Relaxed point defects in MoO3 (P-62m)

Each is one defect in a periodic cell, named by the atoms that it adds and removes. Nearby atoms may have rearranged, and its site needn't be the most stable one. Unless it was free, the lattice is the bulk crystal's, which may come from another functional.

One interstitial H atom (HMo18O54, charge +1), loosely relaxed in r2SCAN:
73
Lattice="3.8016 -6.5845 7.3588 -7.6031 0 7.3588 -3.8016 -6.5845 -7.3588" pbc="T T T"
O -7.689 -6.546 -1.889
O -1.938 -3.554 -1.852
O -1.956 -9.656 -1.849
O -6.208 -7.992 -0.139
Mo -7.908 -6.579 -0.11
O -6.203 -5.167 -0.132
O -0.053 -10.382 -0.026
Mo -1.766 -10.131 0.021
Mo -5.578 -9.617 -0.001
O -3.867 -9.374 -0.02
O -3.865 -3.789 -0.023
Mo -5.58 -3.553 0.013
Mo -1.777 -3.032 0.008
O -0.065 -2.783 -0.023
O -8.962 -7.931 0.09
O -1.36 -7.934 0.108
Mo -0.293 -6.578 0.105
O -8.944 -5.228 0.163
O -1.366 -5.229 0.155
O -5.824 -9.843 1.818
O -2 -9.837 1.831
H -6.267 -7.009 1.823
O -7.167 -6.623 1.824
O -5.818 -3.29 1.821
O -2.02 -3.279 1.833
O 0.302 -6.611 1.851
O -5.172 -11.809 3.481
O -8.941 -5.228 3.471
O -1.367 -5.221 3.543
O -5.173 -1.351 3.519
O -8.959 -7.934 3.555
O -1.364 -7.935 3.58
O -7.663 -10.373 3.669
O -0.056 -10.396 3.683
Mo -1.767 -10.139 3.724
Mo -5.576 -9.631 3.734
O -3.868 -9.383 3.666
Mo -0.304 -6.575 3.664
O -3.865 -3.786 3.673
Mo -5.577 -3.546 3.732
Mo -1.776 -3.021 3.719
O -7.663 -2.79 3.669
O -0.065 -2.77 3.683
O -2.417 -11.744 3.754
O -6.203 -8.002 3.786
O 1.395 -8.019 3.814
Mo -7.905 -6.58 3.751
O -6.197 -5.165 3.782
O 1.391 -5.142 3.76
O -2.423 -1.415 3.797
O -5.747 -10.119 5.501
O -1.969 -9.669 5.5
O -7.675 -6.543 5.524
O -0.006 -6.546 5.506
O -1.961 -3.516 5.507
O -5.763 -3.069 5.504
O -6.213 -8.001 7.205
O 1.387 -8.019 7.211
O -3.868 -9.375 7.34
Mo -0.313 -6.579 7.346
O -6.219 -5.153 7.254
O 1.392 -5.146 7.261
O -3.87 -3.785 7.342
Mo -5.583 -9.605 7.381
O -1.377 -7.936 7.427
Mo -5.583 -3.546 7.384
O -1.377 -5.222 7.464
O -5.838 -9.842 9.184
O 0.302 -6.611 9.15
O -5.824 -3.256 9.185
Mo -0.303 -6.582 10.894
Mo -5.573 -9.622 11.093
Mo -5.574 -3.536 11.087

One interstitial H atom (HMo18O54, charge -1), loosely relaxed in r2SCAN:
73
Lattice="3.8016 -6.5845 7.3588 -7.6031 0 7.3588 -3.8016 -6.5845 -7.3588" pbc="T T T"
O -7.238 -6.828 -1.883
O -2.133 -3.127 -1.852
O -1.814 -9.812 -1.757
O -1.355 -5.202 -0.288
O -3.833 -9.28 -0.069
Mo -0.178 -6.458 -0.118
Mo -1.664 -9.983 0.024
Mo -7.89 -6.615 -0.035
O -6.211 -5.218 0.037
Mo -5.554 -3.594 -0.006
O -2.386 -11.61 0.144
Mo -5.514 -9.629 0.077
O -1.21 -7.943 0.05
O -3.827 -3.814 0.114
Mo -1.747 -3.032 0.072
O 0.027 -10.353 0.174
O -6.211 -8.05 0.24
O -2.346 -1.42 0.292
O -5.913 -3.09 1.738
O -5.573 -10.175 1.849
O -7.825 -6.602 1.774
O -1.737 -3.585 1.833
O -2.054 -9.589 1.939
O -0.085 -6.371 1.876
O -6.139 -8.016 3.437
O 1.504 -7.952 3.412
O -2.43 -1.466 3.403
O -7.61 -10.377 3.542
O 0.019 -10.363 3.548
O -6.283 -5.206 3.49
O -3.874 -3.818 3.47
O -2.356 -11.736 3.63
Mo -1.713 -10.121 3.648
Mo -9.286 -9.955 3.616
Mo -0.218 -6.423 3.636
Mo -5.575 -3.555 3.601
Mo -5.547 -9.614 3.726
O -8.911 -8.039 3.693
Mo -7.834 -6.515 3.67
Mo -1.737 -3.034 3.721
O -5.173 -1.404 3.727
O -3.837 -9.39 3.83
O 1.346 -5.043 3.788
O -7.647 -2.818 3.777
O -0.049 -2.695 3.807
O -1.157 -7.869 3.883
O -8.957 -5.244 3.894
O -1.378 -5.155 3.949
O -5.116 -11.839 3.959
O -5.691 -3.461 5.426
O -5.962 -9.777 5.523
O -1.874 -9.836 5.521
O -7.361 -6.8 5.487
H 1.381 -6.036 5.496
O -2.125 -3.169 5.519
O 0.621 -6.638 5.574
O -5.141 -11.863 7.065
O -1.287 -5.174 7.106
O -3.831 -9.404 7.191
O -1.218 -7.889 7.211
O -7.647 -2.779 7.214
O -5.157 -1.482 7.201
O -6.281 -5.17 7.338
Mo -5.523 -3.48 7.326
Mo -5.541 -9.594 7.42
Mo -0.212 -6.508 7.433
O -3.843 -3.823 7.453
O -6.102 -7.975 7.602
O -5.547 -10.148 9.181
O -0.071 -6.442 9.217
O -5.882 -3.27 9.182
Mo -5.577 -9.567 11.063
Mo -0.272 -6.629 11.15

One interstitial H atom (HMo18O54, atomic moments summing to 0.9 μB), loosely relaxed in r2SCAN:
73
Lattice="3.8016 -6.5845 7.3588 -7.6031 0 7.3588 -3.8016 -6.5845 -7.3588" pbc="T T T"
O -7.761 -6.556 -1.873
O -1.956 -3.552 -1.869
O -1.94 -9.628 -1.844
O -6.174 -5.176 -0.169
O -6.253 -7.998 -0.121
Mo -7.88 -6.631 -0.09
O -0.06 -10.403 0.004
Mo -1.765 -10.128 0.019
Mo -5.576 -9.649 -0.007
O -3.874 -9.365 -0.033
O -3.864 -3.776 -0.036
Mo -5.582 -3.559 0.004
Mo -1.785 -3.008 -0.027
O -0.067 -2.765 -0.045
O -8.981 -7.946 0.135
Mo -0.291 -6.585 0.11
O -1.358 -5.226 0.13
O -1.367 -7.942 0.164
O -8.874 -5.226 0.211
O -2.029 -9.881 1.838
O -5.822 -9.803 1.824
H -6.247 -7.054 1.847
O -5.824 -3.338 1.821
O -2.04 -3.246 1.78
O -7.122 -6.611 1.858
O 0.321 -6.55 1.851
O -5.132 -11.752 3.527
O -8.969 -7.969 3.536
O -1.366 -7.922 3.531
O -8.871 -5.268 3.519
O -1.392 -5.181 3.523
O -5.182 -1.341 3.476
O -3.867 -3.774 3.646
O -7.67 -10.428 3.682
O -0.051 -10.386 3.685
Mo -1.762 -10.135 3.73
Mo -5.539 -9.725 3.72
O -3.85 -9.378 3.691
Mo -0.322 -6.547 3.655
Mo -5.584 -3.557 3.732
Mo -1.788 -3.011 3.684
O -7.642 -2.792 3.674
O -0.08 -2.754 3.659
O -2.465 -1.38 3.707
O -2.39 -11.744 3.803
O -6.242 -8.083 3.808
O 1.401 -8.011 3.796
Mo -7.865 -6.65 3.764
O -6.164 -5.183 3.84
O 1.362 -5.127 3.793
O -1.956 -9.634 5.504
O -0.053 -6.531 5.475
O -2.007 -3.398 5.47
O -5.736 -3.045 5.501
O -5.753 -10.111 5.562
O -7.655 -6.625 5.552
O 1.363 -7.987 7.18
O -6.226 -5.148 7.216
O 1.383 -5.134 7.207
O -6.216 -8.035 7.282
Mo -0.324 -6.561 7.348
O -3.875 -3.801 7.344
Mo -5.552 -9.64 7.375
O -3.841 -9.361 7.361
O -1.403 -5.172 7.397
Mo -5.587 -3.543 7.376
O -1.385 -7.918 7.456
O 0.244 -6.474 9.115
O -5.834 -9.901 9.218
O -5.827 -3.303 9.186
Mo -0.273 -6.614 10.915
Mo -5.564 -9.615 11.066
Mo -5.566 -3.533 11.093

One interstitial H atom (HMo18O54, charge +1), loosely relaxed in HSE06:
73
Lattice="3.8016 -6.5845 7.3588 -7.6031 0 7.3588 -3.8016 -6.5845 -7.3588" pbc="T T T"
O -1.959 -9.686 -1.851
O -7.598 -6.567 -1.89
O -1.951 -3.505 -1.846
O -2.395 -11.724 -0.074
O -6.184 -7.997 -0.089
Mo -7.894 -6.584 -0.139
O -6.184 -5.156 -0.09
O -2.398 -1.441 -0.088
O -0.069 -10.382 -0.023
Mo -1.762 -10.141 0.049
Mo -5.575 -9.608 0.035
O -3.882 -9.391 -0.023
O -8.944 -7.919 0.032
O -3.882 -3.771 -0.022
Mo -5.578 -3.556 0.045
O -0.084 -2.787 -0.015
O -1.338 -7.919 0.074
Mo -0.284 -6.582 0.1
O -1.344 -5.25 0.101
O -8.932 -5.247 0.076
Mo -1.775 -3.025 0.051
O -5.81 -9.9 1.8
O -1.989 -9.817 1.817
H -6.313 -6.909 1.834
O -7.223 -6.615 1.823
O 0.258 -6.6 1.847
O -5.807 -3.25 1.807
O -2.007 -3.329 1.827
O -5.171 -11.822 3.541
O -8.948 -5.25 3.546
O -8.959 -7.921 3.591
O -1.361 -7.92 3.596
O -1.367 -5.246 3.585
O -5.172 -1.328 3.559
O -2.414 -11.726 3.712
O -7.69 -10.373 3.665
O -0.078 -10.391 3.667
Mo -1.77 -10.141 3.741
O -3.89 -9.387 3.654
O -6.207 -8.024 3.732
Mo -0.313 -6.579 3.668
O -6.198 -5.144 3.74
O 1.383 -5.11 3.731
O -3.89 -3.77 3.666
Mo -1.783 -3.014 3.74
O -7.686 -2.8 3.67
O -0.093 -2.773 3.671
O -2.415 -1.425 3.731
Mo -5.577 -9.631 3.753
O 1.394 -8.054 3.761
Mo -7.909 -6.586 3.769
Mo -5.583 -3.543 3.754
O -5.763 -10.066 5.483
O -1.972 -9.714 5.487
O -7.6 -6.569 5.514
O 0.052 -6.57 5.492
O -1.978 -3.454 5.496
O -5.777 -3.107 5.491
O -3.882 -9.391 7.328
O -6.198 -8.031 7.267
Mo -0.313 -6.579 7.313
O -6.206 -5.13 7.287
O -3.886 -3.775 7.332
Mo -5.574 -9.618 7.422
O -1.367 -7.914 7.375
O -1.364 -5.24 7.387
Mo -5.577 -3.541 7.417
O -5.797 -9.911 9.178
O 0.22 -6.591 9.15
O -5.797 -3.222 9.176
Mo -0.312 -6.578 10.893
Mo -5.574 -9.637 11.124
Mo -5.575 -3.529 11.113

One interstitial H atom (HMo18O54, atomic moments summing to 0.9 μB), loosely relaxed in HSE06:
73
Lattice="3.8016 -6.5845 7.3588 -7.6031 0 7.3588 -3.8016 -6.5845 -7.3588" pbc="T T T"
O -1.926 -9.647 -1.861
O -1.945 -3.55 -1.861
O -7.826 -6.476 -1.838
O -6.222 -7.965 -0.173
O -3.887 -9.352 -0.078
Mo -7.916 -6.585 -0.086
O -6.192 -5.135 -0.134
O -0.084 -10.385 0.001
Mo -1.773 -10.124 0.044
Mo -5.583 -9.577 0.008
O -3.882 -3.772 -0.031
Mo -5.576 -3.545 0.044
Mo -1.772 -3.02 0
O -0.071 -2.781 -0.043
O -8.966 -7.92 0.126
O -1.34 -7.928 0.129
Mo -0.268 -6.595 0.12
O -1.321 -5.256 0.103
O -8.912 -5.228 0.259
O -5.787 -9.797 1.749
O -2.025 -9.872 1.829
O 0.299 -6.577 1.844
O -5.805 -3.303 1.818
O -2.013 -3.297 1.792
H -6.256 -7.031 1.853
O -7.132 -6.634 1.862
O -5.142 -11.694 3.498
O -1.344 -7.928 3.549
O -8.856 -5.304 3.543
O -5.132 -1.316 3.499
O -8.963 -7.97 3.552
O -1.39 -5.232 3.552
O -3.883 -3.753 3.643
O -7.695 -10.462 3.671
O -0.065 -10.394 3.679
Mo -1.754 -10.138 3.749
O -3.856 -9.379 3.698
Mo -0.323 -6.558 3.686
Mo -1.793 -2.985 3.699
O -7.652 -2.816 3.672
O -0.105 -2.752 3.65
O -2.447 -1.372 3.701
O -2.394 -11.732 3.776
Mo -5.507 -9.793 3.772
O -6.256 -8.188 3.771
O 1.43 -8.054 3.787
Mo -7.863 -6.674 3.773
O -6.139 -5.175 3.82
O 1.347 -5.107 3.766
Mo -5.581 -3.563 3.761
O -2 -3.416 5.438
O -1.953 -9.671 5.489
O -7.596 -6.651 5.53
O 0.007 -6.572 5.466
O -5.745 -3.055 5.487
O -5.714 -10.117 5.585
O 1.4 -8.032 7.208
O -6.193 -5.129 7.233
O 1.377 -5.103 7.203
O -6.19 -8.047 7.294
O -1.44 -5.199 7.325
O -3.888 -3.75 7.322
Mo -5.547 -9.632 7.419
O -3.859 -9.364 7.375
O -1.398 -7.905 7.411
Mo -0.368 -6.538 7.354
Mo -5.583 -3.534 7.409
O 0.205 -6.469 9.056
O -5.819 -9.905 9.225
O -5.807 -3.286 9.177
Mo -0.256 -6.602 10.927
Mo -5.553 -9.637 11.092
Mo -5.559 -3.542 11.115

One interstitial H atom (HMo18O54, charge -1), loosely relaxed in HSE06:
73
Lattice="3.8016 -6.5845 7.3588 -7.6031 0 7.3588 -3.8016 -6.5845 -7.3588" pbc="T T T"
O -7.323 -6.763 -1.895
O -2.047 -3.215 -1.854
O -1.823 -9.804 -1.752
O -8.954 -5.322 -0.199
O -1.384 -5.226 -0.206
Mo -0.2 -6.447 -0.119
O -0.068 -2.78 -0.076
Mo -1.645 -9.97 0.001
O -3.846 -9.259 -0.03
Mo -7.904 -6.645 -0.025
O -6.199 -5.226 0.004
O -3.85 -3.814 0.041
Mo -5.561 -3.622 -0.027
O 0.025 -10.356 0.121
Mo -5.499 -9.626 0.102
O -6.22 -8.068 0.149
O -1.192 -7.938 0.066
Mo -1.754 -3.024 0.097
O -2.388 -11.554 0.16
O -2.353 -1.425 0.19
O -5.856 -3.151 1.737
O -5.628 -10.106 1.839
O -7.753 -6.673 1.761
O -1.835 -3.519 1.829
O -0.015 -6.402 1.875
O -1.978 -9.581 1.958
O -6.138 -8.046 3.534
O 1.535 -7.948 3.523
O -6.274 -5.227 3.513
O -3.9 -3.842 3.528
O -2.43 -1.469 3.497
O -2.332 -11.692 3.633
O -7.61 -10.4 3.593
O 0.021 -10.346 3.617
Mo -9.251 -9.949 3.596
Mo -7.83 -6.531 3.646
Mo -0.201 -6.382 3.612
Mo -5.582 -3.593 3.599
Mo -1.694 -10.103 3.651
O -8.897 -8.07 3.665
O -7.66 -2.844 3.707
O -0.065 -2.687 3.749
O -5.162 -1.396 3.687
O -5.11 -11.856 3.837
Mo -5.525 -9.625 3.765
O -3.838 -9.375 3.782
O -8.955 -5.288 3.791
O 1.337 -5.014 3.771
Mo -1.728 -3.027 3.752
O -1.117 -7.819 3.884
O -1.383 -5.143 3.853
O -5.752 -3.424 5.401
O -5.864 -9.872 5.519
O -1.918 -9.801 5.534
O -7.45 -6.752 5.491
O -2.043 -3.236 5.514
O 0.541 -6.506 5.601
H 1.319 -5.93 5.568
O -1.244 -7.848 7.242
O -1.321 -5.172 7.218
O -5.158 -1.496 7.208
O -3.841 -9.437 7.265
O -6.31 -5.155 7.301
Mo -5.524 -3.494 7.301
O -3.872 -3.85 7.363
Mo -5.539 -9.605 7.456
O -6.074 -7.995 7.516
Mo -0.241 -6.498 7.45
O -5.632 -10.092 9.19
O 0.032 -6.496 9.208
O -5.782 -3.309 9.163
Mo -5.574 -9.558 11.098
Mo -0.28 -6.644 11.123
